Relaxed structures from a DFT study of an adlayer of SiH on Rh(111)

They can include metastable forms and reference structures, such as a clean host or a free molecule. Learned potentials proposed many of the starting structures, and made any amorphous part.

A slab (H13Rh64Si13), relaxed in rev-vdW-DF2 with the first 32 atoms held:
90
Lattice="10.7803 0 0 -5.3901 9.336 0 0 0 25" pbc="T T F"
Rh 0 1.556 6
Rh 2.695 1.556 6
Rh 5.39 1.556 6
Rh 8.085 1.556 6
Rh -1.347 3.89 6
Rh 1.347 3.89 6
Rh 4.043 3.89 6
Rh 6.738 3.89 6
Rh -2.695 6.224 6
Rh 0 6.224 6
Rh 2.695 6.224 6
Rh 5.39 6.224 6
Rh -4.043 8.558 6
Rh -1.348 8.558 6
Rh 1.348 8.558 6
Rh 4.043 8.558 6
Rh 1.347 0.778 8.2
Rh 4.043 0.778 8.2
Rh 6.738 0.778 8.2
Rh 9.433 0.778 8.2
Rh 0 3.112 8.2
Rh 2.695 3.112 8.2
Rh 5.39 3.112 8.2
Rh 8.085 3.112 8.2
Rh -1.347 5.446 8.2
Rh 1.347 5.446 8.2
Rh 4.043 5.446 8.2
Rh 6.738 5.446 8.2
Rh -2.695 7.78 8.2
Rh 0 7.78 8.2
Rh 2.695 7.78 8.2
Rh 5.39 7.78 8.2
Rh 5.388 0.001 10.35
Rh 8.085 0.001 10.353
Rh 1.344 2.336 10.371
Rh 4.05 2.337 10.368
Rh 6.735 2.347 10.378
Rh 9.419 2.335 10.369
Rh -0.008 4.68 10.369
Rh 2.7 4.678 10.369
Rh 5.401 4.678 10.385
Rh 8.073 4.675 10.385
Rh -1.361 6.998 10.379
Rh 1.346 7.002 10.353
Rh 4.05 6.997 10.38
Rh 6.734 6.987 10.385
Rh -2.694 9.328 10.368
Rh 5.384 9.327 10.369
Rh 1.353 8.555 12.483
Rh -1.306 3.866 12.574
Rh 4.006 3.861 12.581
Rh -4.036 8.604 12.582
Rh -0.016 1.543 12.672
Rh 2.717 1.543 12.676
Rh 5.369 1.521 12.651
Rh 8.111 1.522 12.664
Rh 1.351 3.911 12.671
Rh 0.042 6.218 12.667
Rh 2.662 6.214 12.657
Rh -1.329 8.593 12.652
Rh 4.035 8.592 12.655
Rh 6.739 3.848 12.756
Rh -2.659 6.243 12.756
Rh 5.363 6.239 12.764
Si 1.349 0.724 14.357
Si 6.734 2.114 14.404
Si -0.047 3.141 14.352
Si 2.742 3.139 14.358
Si -2.531 4.573 14.35
Si 5.229 4.571 14.355
Si -1.162 7.114 14.406
Si 3.857 7.11 14.404
Si -4.039 7.19 14.356
Si 4.855 0.308 14.615
Si 8.631 0.307 14.618
Si 1.353 6.373 14.619
Si 1.352 8.552 15.587
H 3.996 0.807 15.754
H 9.486 0.811 15.758
H 1.348 5.387 15.764
H 1.346 0.601 15.857
H 6.742 2.365 15.89
H -0.158 3.209 15.851
H 2.847 3.204 15.857
H -2.549 4.582 15.852
H 5.254 4.579 15.857
H -1.38 6.982 15.892
H 4.078 6.984 15.89
H -4.037 7.163 15.857
H 1.347 8.549 17.099

A slab (H13Rh64Si13), relaxed in rev-vdW-DF2 with the first 32 atoms held:
90
Lattice="10.7803 0 0 -5.3901 9.336 0 0 0 25" pbc="T T F"
Rh 0 1.556 6
Rh 2.695 1.556 6
Rh 5.39 1.556 6
Rh 8.085 1.556 6
Rh -1.347 3.89 6
Rh 1.347 3.89 6
Rh 4.043 3.89 6
Rh 6.738 3.89 6
Rh -2.695 6.224 6
Rh 0 6.224 6
Rh 2.695 6.224 6
Rh 5.39 6.224 6
Rh -4.043 8.558 6
Rh -1.348 8.558 6
Rh 1.348 8.558 6
Rh 4.043 8.558 6
Rh 1.347 0.778 8.2
Rh 4.043 0.778 8.2
Rh 6.738 0.778 8.2
Rh 9.433 0.778 8.2
Rh 0 3.112 8.2
Rh 2.695 3.112 8.2
Rh 5.39 3.112 8.2
Rh 8.085 3.112 8.2
Rh -1.347 5.446 8.2
Rh 1.347 5.446 8.2
Rh 4.043 5.446 8.2
Rh 6.738 5.446 8.2
Rh -2.695 7.78 8.2
Rh 0 7.78 8.2
Rh 2.695 7.78 8.2
Rh 5.39 7.78 8.2
Rh 4.044 2.336 10.336
Rh 1.348 7.002 10.336
Rh 6.736 7 10.336
Rh 2.693 0.001 10.368
Rh 5.391 0 10.362
Rh 8.1 0.007 10.372
Rh 10.765 0.005 10.374
Rh -1.347 2.333 10.41
Rh 1.335 2.345 10.374
Rh 6.751 2.347 10.373
Rh 8.081 4.65 10.373
Rh 0.001 4.652 10.372
Rh 2.691 4.666 10.371
Rh 5.391 4.668 10.376
Rh -1.347 7.001 10.362
Rh 4.042 7.007 10.371
Rh 2.73 1.544 12.569
Rh 5.366 1.539 12.56
Rh 4.051 3.859 12.624
Rh 2.68 6.233 12.616
Rh 5.421 6.232 12.624
Rh -2.693 6.254 12.561
Rh 0.011 6.254 12.566
Rh -4.015 8.534 12.569
Rh 1.327 8.534 12.566
Rh 0.034 1.536 12.732
Rh 8.059 1.534 12.745
Rh -1.341 3.923 12.745
Rh 1.389 3.909 12.784
Rh 6.714 3.903 12.788
Rh 4.047 8.513 12.784
Rh -1.343 8.555 12.9
Si 4.05 1.01 14.381
Si 1.543 2.242 14.382
Si 6.538 2.24 14.386
Si -1.342 2.331 14.409
Si -2.713 4.888 14.386
Si 0.027 4.882 14.384
Si -2.892 7.658 14.381
Si 0.208 7.66 14.382
Si -5.213 9.213 14.382
Si 2.523 9.206 14.384
Si 2.838 4.748 14.475
Si 5.256 4.746 14.478
Si 4.045 6.838 14.475
H 4.038 1.083 15.883
H -1.345 2.333 15.909
H 1.499 2.286 15.882
H 6.605 2.279 15.886
H 2.47 4.543 15.926
H 5.618 4.538 15.929
H -2.713 4.811 15.886
H 0.032 4.814 15.884
H 4.039 7.259 15.926
H -2.962 7.631 15.883
H 0.267 7.626 15.884
H -5.273 9.229 15.882
H 2.585 9.236 15.884

A slab (H13Rh64Si13), relaxed in rev-vdW-DF2 with the first 32 atoms held:
90
Lattice="10.7803 0 0 -5.3901 9.336 0 0 0 25" pbc="T T F"
Rh 0 1.556 6
Rh 2.695 1.556 6
Rh 5.39 1.556 6
Rh 8.085 1.556 6
Rh -1.347 3.89 6
Rh 1.347 3.89 6
Rh 4.043 3.89 6
Rh 6.738 3.89 6
Rh -2.695 6.224 6
Rh 0 6.224 6
Rh 2.695 6.224 6
Rh 5.39 6.224 6
Rh -4.043 8.558 6
Rh -1.348 8.558 6
Rh 1.348 8.558 6
Rh 4.043 8.558 6
Rh 1.347 0.778 8.2
Rh 4.043 0.778 8.2
Rh 6.738 0.778 8.2
Rh 9.433 0.778 8.2
Rh 0 3.112 8.2
Rh 2.695 3.112 8.2
Rh 5.39 3.112 8.2
Rh 8.085 3.112 8.2
Rh -1.347 5.446 8.2
Rh 1.347 5.446 8.2
Rh 4.043 5.446 8.2
Rh 6.738 5.446 8.2
Rh -2.695 7.78 8.2
Rh 0 7.78 8.2
Rh 2.695 7.78 8.2
Rh 5.39 7.78 8.2
Rh 2.696 0 10.336
Rh 0.002 4.67 10.336
Rh 2.694 9.334 10.336
Rh 5.39 0.005 10.371
Rh 1.349 2.334 10.361
Rh 4.058 2.341 10.372
Rh 6.723 2.34 10.374
Rh 9.431 2.335 10.368
Rh 2.709 4.68 10.373
Rh 5.391 4.667 10.41
Rh 8.073 4.678 10.374
Rh -1.351 7 10.371
Rh 1.348 7.002 10.377
Rh 4.039 6.984 10.373
Rh 6.74 6.986 10.372
Rh -5.39 9.335 10.361
Rh 2.674 1.532 12.566
Rh 8.113 1.531 12.57
Rh -1.312 3.878 12.57
Rh 1.323 3.873 12.56
Rh 0.008 6.194 12.625
Rh -4.033 8.588 12.566
Rh -1.364 8.567 12.615
Rh 1.377 8.566 12.626
Rh 4.045 8.588 12.56
Rh 4.016 3.869 12.745
Rh 6.772 3.87 12.732
Rh 5.395 6.257 12.745
Rh 5.394 1.512 12.784
Rh -2.655 6.243 12.784
Rh 2.67 6.239 12.787
Rh 0.004 1.553 12.898
Si 1.554 0.659 14.382
Si 9.237 0.655 14.38
Si 3.87 2.205 14.384
Si 6.914 2.211 14.382
Si 0.008 3.343 14.38
Si -2.5 4.577 14.382
Si 2.495 4.577 14.386
Si 5.397 4.664 14.408
Si -4.018 7.216 14.384
Si 4.021 7.221 14.386
Si -1.206 7.083 14.475
Si 1.21 7.081 14.48
Si 0 9.174 14.475
H 5.369 0.256 15.926
H 1.613 0.625 15.885
H 9.168 0.628 15.882
H 3.924 2.236 15.884
H 6.857 2.225 15.883
H -0.002 3.417 15.882
H -2.541 4.619 15.882
H 2.563 4.618 15.885
H 5.391 4.668 15.908
H -1.58 6.893 15.926
H 1.576 6.871 15.93
H 4.019 7.142 15.885
H -4.017 7.154 15.884

A slab (H13Rh64Si13), relaxed in rev-vdW-DF2 with the first 32 atoms held:
90
Lattice="10.7803 0 0 -5.3901 9.336 0 0 0 25" pbc="T T F"
Rh 0 1.556 6
Rh 2.695 1.556 6
Rh 5.39 1.556 6
Rh 8.085 1.556 6
Rh -1.347 3.89 6
Rh 1.347 3.89 6
Rh 4.043 3.89 6
Rh 6.738 3.89 6
Rh -2.695 6.224 6
Rh 0 6.224 6
Rh 2.695 6.224 6
Rh 5.39 6.224 6
Rh -4.043 8.558 6
Rh -1.348 8.558 6
Rh 1.348 8.558 6
Rh 4.043 8.558 6
Rh 1.347 0.778 8.2
Rh 4.043 0.778 8.2
Rh 6.738 0.778 8.2
Rh 9.433 0.778 8.2
Rh 0 3.112 8.2
Rh 2.695 3.112 8.2
Rh 5.39 3.112 8.2
Rh 8.085 3.112 8.2
Rh -1.347 5.446 8.2
Rh 1.347 5.446 8.2
Rh 4.043 5.446 8.2
Rh 6.738 5.446 8.2
Rh -2.695 7.78 8.2
Rh 0 7.78 8.2
Rh 2.695 7.78 8.2
Rh 5.39 7.78 8.2
Rh 8.087 0.014 10.343
Rh 6.752 2.326 10.344
Rh 9.422 2.326 10.342
Rh 0.001 -0.001 10.361
Rh 1.351 2.33 10.368
Rh 4.042 2.328 10.366
Rh -2.694 4.67 10.356
Rh -0.002 4.673 10.365
Rh 2.693 4.669 10.372
Rh 5.395 4.672 10.366
Rh -4.039 7.001 10.413
Rh -1.345 7.001 10.415
Rh 1.342 7.001 10.365
Rh 4.048 7.001 10.368
Rh -2.692 9.334 10.414
Rh -0.001 9.334 10.356
Rh -1.33 3.884 12.548
Rh 1.362 8.545 12.548
Rh 0.008 1.573 12.558
Rh 5.391 1.571 12.555
Rh 1.338 3.882 12.634
Rh 4.059 3.881 12.63
Rh 6.725 3.881 12.555
Rh 2.697 6.236 12.634
Rh 4.031 8.543 12.558
Rh 2.7 1.608 12.843
Rh 8.089 1.554 12.815
Rh -2.692 6.192 12.787
Rh 5.348 6.193 12.843
Rh -4.066 8.571 12.773
Rh -1.319 8.571 12.788
Rh 0.046 6.197 12.85
Si -1.179 2.434 14.345
Si 6.573 2.429 14.347
Si 2.692 9.14 14.345
Si 1.145 0.904 14.415
Si 4.258 0.906 14.419
Si -1.333 5.189 14.421
Si 6.735 5.195 14.419
Si -2.695 7.78 14.445
Si 0.229 7.895 14.421
Si 5.179 7.891 14.415
Si 2.701 3.28 14.519
Si 1.5 5.357 14.522
Si 3.9 5.357 14.519
H -1.166 2.425 15.849
H 2.707 9.133 15.849
H 1.206 0.928 15.915
H 4.188 0.924 15.918
H 6.568 2.432 15.851
H -1.285 5.247 15.921
H 6.685 5.247 15.918
H -2.692 7.779 15.945
H 0.202 7.826 15.921
H 5.189 7.826 15.915
H 2.709 2.85 15.968
H 1.134 5.569 15.971
H 4.276 5.564 15.967

A slab (H14Rh64Si14), relaxed in rev-vdW-DF2 with the first 32 atoms held:
92
Lattice="10.7803 0 0 -5.3901 9.336 0 0 0 25" pbc="T T F"
Rh 0 1.556 6
Rh 2.695 1.556 6
Rh 5.39 1.556 6
Rh 8.085 1.556 6
Rh -1.347 3.89 6
Rh 1.347 3.89 6
Rh 4.043 3.89 6
Rh 6.738 3.89 6
Rh -2.695 6.224 6
Rh 0 6.224 6
Rh 2.695 6.224 6
Rh 5.39 6.224 6
Rh -4.043 8.558 6
Rh -1.348 8.558 6
Rh 1.348 8.558 6
Rh 4.043 8.558 6
Rh 1.347 0.778 8.2
Rh 4.043 0.778 8.2
Rh 6.738 0.778 8.2
Rh 9.433 0.778 8.2
Rh 0 3.112 8.2
Rh 2.695 3.112 8.2
Rh 5.39 3.112 8.2
Rh 8.085 3.112 8.2
Rh -1.347 5.446 8.2
Rh 1.347 5.446 8.2
Rh 4.043 5.446 8.2
Rh 6.738 5.446 8.2
Rh -2.695 7.78 8.2
Rh 0 7.78 8.2
Rh 2.695 7.78 8.2
Rh 5.39 7.78 8.2
Rh -1.346 7.003 10.326
Rh 1.344 7.004 10.325
Rh 0 9.334 10.326
Rh 2.678 0.01 10.368
Rh 8.103 0.011 10.366
Rh 1.352 2.337 10.39
Rh 4.041 2.329 10.361
Rh 6.74 2.334 10.367
Rh 9.427 2.338 10.39
Rh -0.001 4.647 10.366
Rh -2.694 4.666 10.366
Rh 2.689 4.666 10.363
Rh 5.39 4.668 10.387
Rh -4.04 7.005 10.361
Rh 4.042 7.007 10.365
Rh 5.39 9.331 10.39
Rh 5.396 1.5 12.553
Rh -2.643 6.248 12.551
Rh 2.661 6.244 12.557
Rh 0.009 6.259 12.573
Rh -1.308 8.536 12.582
Rh 1.323 8.533 12.572
Rh 2.745 1.548 12.744
Rh 8.048 1.543 12.749
Rh 0.005 1.553 12.659
Rh -1.354 3.93 12.749
Rh 4.057 3.888 12.707
Rh 6.746 3.885 12.727
Rh 5.399 6.211 12.711
Rh -4.008 8.519 12.744
Rh 1.371 3.928 12.753
Rh 4.022 8.518 12.753
Si 0.009 7.776 14.315
Si 0.009 0.006 14.412
Si -1.343 2.331 14.411
Si 1.346 2.323 14.413
Si 0.005 4.893 14.385
Si -2.501 9.226 14.384
Si 2.502 9.221 14.383
Si 4.215 2.303 14.469
Si 6.564 2.299 14.471
Si -2.749 4.835 14.471
Si 2.766 4.824 14.469
Si -3.929 6.869 14.468
Si 3.943 6.861 14.469
Si 5.387 4.665 14.554
H 0 7.786 15.819
H 3.783 2.234 15.911
H 6.989 2.226 15.915
H 9.412 2.348 15.908
H 1.374 2.358 15.91
H -2.472 4.505 15.915
H 2.47 4.515 15.914
H 0.012 4.882 15.884
H -4.082 7.278 15.911
H 4.062 7.272 15.914
H -2.489 9.224 15.884
H 2.508 9.221 15.883
H 5.385 9.299 15.909
H 5.409 4.664 16.056

A slab (H14Rh64Si14), relaxed in rev-vdW-DF2 with the first 32 atoms held:
92
Lattice="10.7803 0 0 -5.3901 9.336 0 0 0 25" pbc="T T F"
Rh 0 1.556 6
Rh 2.695 1.556 6
Rh 5.39 1.556 6
Rh 8.085 1.556 6
Rh -1.347 3.89 6
Rh 1.347 3.89 6
Rh 4.043 3.89 6
Rh 6.738 3.89 6
Rh -2.695 6.224 6
Rh 0 6.224 6
Rh 2.695 6.224 6
Rh 5.39 6.224 6
Rh -4.043 8.558 6
Rh -1.348 8.558 6
Rh 1.348 8.558 6
Rh 4.043 8.558 6
Rh 1.347 0.778 8.2
Rh 4.043 0.778 8.2
Rh 6.738 0.778 8.2
Rh 9.433 0.778 8.2
Rh 0 3.112 8.2
Rh 2.695 3.112 8.2
Rh 5.39 3.112 8.2
Rh 8.085 3.112 8.2
Rh -1.347 5.446 8.2
Rh 1.347 5.446 8.2
Rh 4.043 5.446 8.2
Rh 6.738 5.446 8.2
Rh -2.695 7.78 8.2
Rh 0 7.78 8.2
Rh 2.695 7.78 8.2
Rh 5.39 7.78 8.2
Rh 1.345 2.336 10.321
Rh 6.74 2.333 10.347
Rh -1.345 7.001 10.347
Rh 4.04 7.003 10.321
Rh -0.001 0.001 10.362
Rh -1.351 2.342 10.375
Rh 4.045 2.344 10.372
Rh -2.689 4.664 10.39
Rh -0.009 4.666 10.375
Rh 2.694 4.669 10.362
Rh 5.382 4.661 10.371
Rh -4.041 7.012 10.372
Rh 1.344 7.011 10.375
Rh -2.703 9.329 10.371
Rh 0.006 9.332 10.39
Rh 2.686 9.334 10.375
Rh 0.058 1.569 12.578
Rh 2.648 1.583 12.551
Rh 1.365 3.833 12.579
Rh 2.753 6.237 12.578
Rh 5.343 6.251 12.55
Rh 4.06 8.501 12.578
Rh 8.129 1.53 12.667
Rh 5.379 1.565 12.668
Rh 6.723 3.895 12.668
Rh -2.707 6.233 12.668
Rh 0.044 6.198 12.667
Rh -1.362 8.563 12.668
Rh -1.333 3.881 12.822
Rh 4.028 3.898 12.811
Rh 1.363 8.549 12.822
Rh -4.057 8.566 12.811
Si 6.777 2.312 14.365
Si -1.308 6.979 14.365
Si 5.244 0.084 14.493
Si 10.667 0.065 14.463
Si 2.728 0.18 14.47
Si -1.207 2.192 14.467
Si 3.903 2.215 14.47
Si 0.193 4.617 14.467
Si 2.581 4.733 14.463
Si 5.423 4.848 14.47
Si 7.939 4.752 14.493
Si 1.488 6.86 14.467
Si 6.598 6.883 14.47
Si 2.888 9.285 14.467
H 6.741 2.333 15.86
H -1.321 2.544 15.926
H 4.031 2.638 15.907
H -0.169 4.542 15.926
H 2.938 4.526 15.912
H 5.121 4.527 15.908
H -2.516 4.565 15.946
H -1.344 7.001 15.86
H 1.374 7.213 15.926
H -4.054 7.305 15.907
H -5.147 9.193 15.912
H -2.964 9.195 15.908
H 0.179 9.233 15.946
H 2.526 9.21 15.926

A slab (H14Rh64Si14), relaxed in rev-vdW-DF2 with the first 32 atoms held:
92
Lattice="10.7803 0 0 -5.3901 9.336 0 0 0 25" pbc="T T F"
Rh 0 1.556 6
Rh 2.695 1.556 6
Rh 5.39 1.556 6
Rh 8.085 1.556 6
Rh -1.347 3.89 6
Rh 1.347 3.89 6
Rh 4.043 3.89 6
Rh 6.738 3.89 6
Rh -2.695 6.224 6
Rh 0 6.224 6
Rh 2.695 6.224 6
Rh 5.39 6.224 6
Rh -4.043 8.558 6
Rh -1.348 8.558 6
Rh 1.348 8.558 6
Rh 4.043 8.558 6
Rh 1.347 0.778 8.2
Rh 4.043 0.778 8.2
Rh 6.738 0.778 8.2
Rh 9.433 0.778 8.2
Rh 0 3.112 8.2
Rh 2.695 3.112 8.2
Rh 5.39 3.112 8.2
Rh 8.085 3.112 8.2
Rh -1.347 5.446 8.2
Rh 1.347 5.446 8.2
Rh 4.043 5.446 8.2
Rh 6.738 5.446 8.2
Rh -2.695 7.78 8.2
Rh 0 7.78 8.2
Rh 2.695 7.78 8.2
Rh 5.39 7.78 8.2
Rh -1.334 2.326 10.319
Rh 1.352 2.331 10.348
Rh -5.385 9.334 10.348
Rh 2.693 0.001 10.368
Rh 5.392 0.003 10.397
Rh 8.078 -0.001 10.351
Rh 4.048 2.325 10.392
Rh 6.734 2.328 10.352
Rh -2.691 4.674 10.352
Rh -0.003 4.674 10.351
Rh 2.692 4.668 10.371
Rh 5.392 4.667 10.367
Rh -4.032 7.001 10.391
Rh -1.349 6.999 10.397
Rh 1.344 7.004 10.397
Rh 4.041 7.004 10.371
Rh 0.017 1.546 12.621
Rh 8.105 1.571 12.557
Rh -1.351 3.865 12.557
Rh 1.303 3.864 12.561
Rh 6.771 3.871 12.555
Rh 4.043 8.61 12.561
Rh 2.684 1.617 12.71
Rh 4.051 3.896 12.718
Rh 2.684 6.23 12.74
Rh 5.39 6.214 12.717
Rh -4.101 8.537 12.71
Rh -1.342 8.555 12.655
Rh 5.389 1.578 12.84
Rh -2.715 6.214 12.84
Rh 0.001 6.178 12.798
Rh 1.388 8.58 12.798
Si -1.327 2.322 14.288
Si 1.329 0.789 14.449
Si 6.964 0.936 14.41
Si -1.371 5.171 14.41
Si -0.016 7.789 14.429
Si 3.877 0.707 14.528
Si 2.596 3.26 14.474
Si 5.503 3.251 14.507
Si 1.416 5.274 14.499
Si 6.674 5.278 14.507
Si 2.878 7.805 14.499
Si 5.212 7.79 14.475
Si -2.716 7.959 14.528
Si 4.052 5.442 14.58
H -1.296 2.305 15.792
H 4.34 0.908 15.945
H 6.984 0.912 15.91
H 0.938 1.014 15.882
H 2.775 2.806 15.902
H -1.341 5.167 15.91
H 1.128 5.606 15.94
H -2.658 7.457 15.944
H 0.055 7.749 15.924
H 2.448 7.891 15.941
H 5.697 7.863 15.902
H 5.376 2.849 15.955
H 6.96 5.59 15.955
H 4.043 5.442 16.084

A slab (H14Rh64Si14), relaxed in rev-vdW-DF2 with the first 32 atoms held:
92
Lattice="10.7803 0 0 -5.3901 9.336 0 0 0 25" pbc="T T F"
Rh 0 1.556 6
Rh 2.695 1.556 6
Rh 5.39 1.556 6
Rh 8.085 1.556 6
Rh -1.347 3.89 6
Rh 1.347 3.89 6
Rh 4.043 3.89 6
Rh 6.738 3.89 6
Rh -2.695 6.224 6
Rh 0 6.224 6
Rh 2.695 6.224 6
Rh 5.39 6.224 6
Rh -4.043 8.558 6
Rh -1.348 8.558 6
Rh 1.348 8.558 6
Rh 4.043 8.558 6
Rh 1.347 0.778 8.2
Rh 4.043 0.778 8.2
Rh 6.738 0.778 8.2
Rh 9.433 0.778 8.2
Rh 0 3.112 8.2
Rh 2.695 3.112 8.2
Rh 5.39 3.112 8.2
Rh 8.085 3.112 8.2
Rh -1.347 5.446 8.2
Rh 1.347 5.446 8.2
Rh 4.043 5.446 8.2
Rh 6.738 5.446 8.2
Rh -2.695 7.78 8.2
Rh 0 7.78 8.2
Rh 2.695 7.78 8.2
Rh 5.39 7.78 8.2
Rh 5.387 4.668 10.318
Rh -2.689 9.323 10.323
Rh 2.695 9.334 10.347
Rh 0.002 0.009 10.375
Rh 5.395 0.017 10.371
Rh -1.342 2.331 10.392
Rh 1.325 2.335 10.365
Rh 4.038 2.338 10.358
Rh 6.734 2.322 10.383
Rh -2.695 4.674 10.384
Rh 0.006 4.676 10.38
Rh 2.689 4.674 10.374
Rh -4.039 7.002 10.358
Rh -1.353 6.993 10.373
Rh 1.354 7 10.376
Rh 4.04 7.002 10.372
Rh 2.722 1.529 12.514
Rh 4.112 3.91 12.57
Rh 6.689 3.882 12.566
Rh 5.421 6.165 12.572
Rh -3.973 8.557 12.582
Rh -1.325 8.616 12.591
Rh 1.312 8.612 12.566
Rh 8.077 1.557 12.701
Rh -1.365 3.891 12.682
Rh 1.403 3.865 12.714
Rh 0.005 6.253 12.701
Rh 4.083 8.55 12.675
Rh 0.048 1.54 12.81
Rh -2.719 6.199 12.782
Rh 2.74 6.232 12.764
Rh 5.38 1.595 12.969
Si -1.371 7.198 14.349
Si 1.654 2.255 14.439
Si 0.009 4.668 14.37
Si 1.338 7.166 14.381
Si 2.628 9.266 14.358
Si 3.712 0.62 14.479
Si 9.391 2.386 14.478
Si 7.931 4.5 14.483
Si 2.79 4.607 14.454
Si 4.247 6.975 14.457
Si 6.637 7.054 14.457
Si -5.246 9.188 14.459
Si 6.871 2.409 14.607
Si 4.332 2.874 14.751
H 8.214 0.028 15.841
H 3.318 0.082 15.832
H -1.338 7.117 15.844
H 0.044 0.209 15.918
H 1.357 2.214 15.91
H -1.084 2.262 15.943
H 5.219 3.401 15.874
H -0.006 4.738 15.863
H -2.621 4.988 15.889
H 2.478 4.989 15.878
H 3.878 6.846 15.912
H -3.751 6.886 15.905
H 1.226 7.025 15.873
H 6.757 1.735 15.953

A slab (H16Rh64Si16), relaxed in rev-vdW-DF2 with the first 32 atoms held:
96
Lattice="10.7803 0 0 -5.3901 9.336 0 0 0 25" pbc="T T F"
Rh 0 1.556 6
Rh 2.695 1.556 6
Rh 5.39 1.556 6
Rh 8.085 1.556 6
Rh -1.347 3.89 6
Rh 1.347 3.89 6
Rh 4.043 3.89 6
Rh 6.738 3.89 6
Rh -2.695 6.224 6
Rh 0 6.224 6
Rh 2.695 6.224 6
Rh 5.39 6.224 6
Rh -4.043 8.558 6
Rh -1.348 8.558 6
Rh 1.348 8.558 6
Rh 4.043 8.558 6
Rh 1.347 0.778 8.2
Rh 4.043 0.778 8.2
Rh 6.738 0.778 8.2
Rh 9.433 0.778 8.2
Rh 0 3.112 8.2
Rh 2.695 3.112 8.2
Rh 5.39 3.112 8.2
Rh 8.085 3.112 8.2
Rh -1.347 5.446 8.2
Rh 1.347 5.446 8.2
Rh 4.043 5.446 8.2
Rh 6.738 5.446 8.2
Rh -2.695 7.78 8.2
Rh 0 7.78 8.2
Rh 2.695 7.78 8.2
Rh 5.39 7.78 8.2
Rh 2.691 0.002 10.325
Rh 8.081 0.002 10.325
Rh -0.004 4.67 10.325
Rh 5.386 4.67 10.326
Rh 0.001 0.009 10.364
Rh 5.391 0.009 10.364
Rh -1.341 2.33 10.379
Rh 1.34 2.329 10.364
Rh 4.049 2.33 10.379
Rh 6.73 2.329 10.364
Rh -2.694 4.677 10.364
Rh 2.696 4.677 10.364
Rh -4.036 6.998 10.379
Rh -1.355 6.997 10.364
Rh 1.354 6.998 10.378
Rh 4.035 6.997 10.364
Rh 8.095 1.55 12.648
Rh 2.704 1.551 12.647
Rh -1.337 3.885 12.648
Rh 1.362 3.882 12.586
Rh 4.052 3.885 12.649
Rh 6.753 3.882 12.589
Rh 0.01 6.218 12.648
Rh 5.399 6.219 12.647
Rh -1.332 8.549 12.588
Rh 4.057 8.55 12.585
Rh -4.034 8.553 12.649
Rh 1.358 8.553 12.648
Rh 0.013 1.549 12.854
Rh 5.404 1.548 12.854
Rh -2.682 6.216 12.854
Rh 2.709 6.217 12.853
Si 0.04 4.646 14.395
Si 5.43 4.647 14.393
Si -2.655 9.314 14.393
Si 2.735 9.313 14.395
Si 1.459 2.422 14.526
Si 3.931 2.397 14.52
Si 6.852 2.418 14.525
Si 9.323 2.397 14.522
Si 2.675 4.528 14.526
Si 8.068 4.528 14.525
Si -1.233 7.087 14.525
Si 1.239 7.065 14.522
Si 4.154 7.09 14.526
Si 6.626 7.065 14.52
Si -0.018 9.195 14.526
Si 5.37 9.195 14.526
H 2.623 0.039 15.886
H 8.01 0.044 15.888
H -0.075 4.709 15.888
H 5.32 4.706 15.886
H 0.067 0.25 15.976
H 5.446 0.248 15.977
H -1.151 2.222 15.983
H 1.162 2.155 15.976
H 4.237 2.224 15.982
H 6.55 2.161 15.976
H -2.64 4.915 15.977
H 2.761 4.917 15.977
H -1.536 6.829 15.976
H 3.859 6.822 15.977
H -3.848 6.892 15.982
H 1.543 6.891 15.983

A slab (H16Rh64Si16), relaxed in rev-vdW-DF2 with the first 32 atoms held:
96
Lattice="10.7803 0 0 -5.3901 9.336 0 0 0 25" pbc="T T F"
Rh 0 1.556 6
Rh 2.695 1.556 6
Rh 5.39 1.556 6
Rh 8.085 1.556 6
Rh -1.347 3.89 6
Rh 1.347 3.89 6
Rh 4.043 3.89 6
Rh 6.738 3.89 6
Rh -2.695 6.224 6
Rh 0 6.224 6
Rh 2.695 6.224 6
Rh 5.39 6.224 6
Rh -4.043 8.558 6
Rh -1.348 8.558 6
Rh 1.348 8.558 6
Rh 4.043 8.558 6
Rh 1.347 0.778 8.2
Rh 4.043 0.778 8.2
Rh 6.738 0.778 8.2
Rh 9.433 0.778 8.2
Rh 0 3.112 8.2
Rh 2.695 3.112 8.2
Rh 5.39 3.112 8.2
Rh 8.085 3.112 8.2
Rh -1.347 5.446 8.2
Rh 1.347 5.446 8.2
Rh 4.043 5.446 8.2
Rh 6.738 5.446 8.2
Rh -2.695 7.78 8.2
Rh 0 7.78 8.2
Rh 2.695 7.78 8.2
Rh 5.39 7.78 8.2
Rh 5.386 0.003 10.373
Rh 10.776 0.003 10.372
Rh -1.336 2.328 10.351
Rh 1.343 2.337 10.373
Rh 4.054 2.328 10.352
Rh 6.733 2.337 10.371
Rh 0.011 4.661 10.353
Rh 2.69 4.671 10.371
Rh 5.401 4.662 10.352
Rh 8.081 4.671 10.373
Rh -4.032 6.995 10.352
Rh -1.352 7.005 10.372
Rh 1.359 6.996 10.352
Rh 4.038 7.005 10.372
Rh -2.684 9.33 10.353
Rh 2.706 9.329 10.351
Rh 2.674 1.569 12.586
Rh 8.064 1.568 12.575
Rh -1.37 3.901 12.586
Rh 4.021 3.902 12.577
Rh -0.021 6.236 12.58
Rh 5.368 6.235 12.584
Rh -4.064 8.569 12.58
Rh 1.326 8.571 12.585
Rh -0.007 1.558 12.804
Rh 5.385 1.561 12.805
Rh 1.342 3.893 12.804
Rh 6.731 3.893 12.805
Rh -2.702 6.227 12.804
Rh 2.689 6.227 12.803
Rh -1.354 8.561 12.804
Rh 4.037 8.562 12.804
Si 1.474 0.703 14.493
Si 6.868 0.708 14.494
Si 2.826 3.042 14.495
Si 8.21 3.034 14.493
Si -1.219 5.374 14.492
Si 4.169 5.369 14.495
Si 0.127 7.705 14.492
Si 5.518 7.706 14.494
Si 3.934 0.842 14.571
Si 9.321 0.842 14.574
Si -0.11 3.175 14.569
Si 5.28 3.176 14.576
Si 1.24 5.509 14.571
Si 6.627 5.509 14.572
Si -2.805 7.843 14.573
Si 2.586 7.844 14.57
H 1.099 0.932 15.93
H 6.478 0.91 15.931
H 2.433 3.249 15.931
H 7.843 3.271 15.932
H -1.599 5.588 15.93
H 3.792 5.602 15.931
H -0.248 7.929 15.93
H 5.134 7.924 15.93
H 4.284 0.638 16.017
H 9.686 0.632 16.017
H 0.237 2.972 16.017
H 5.647 2.964 16.018
H 1.593 5.304 16.018
H 6.983 5.304 16.017
H -2.448 7.637 16.018
H 2.937 7.642 16.017
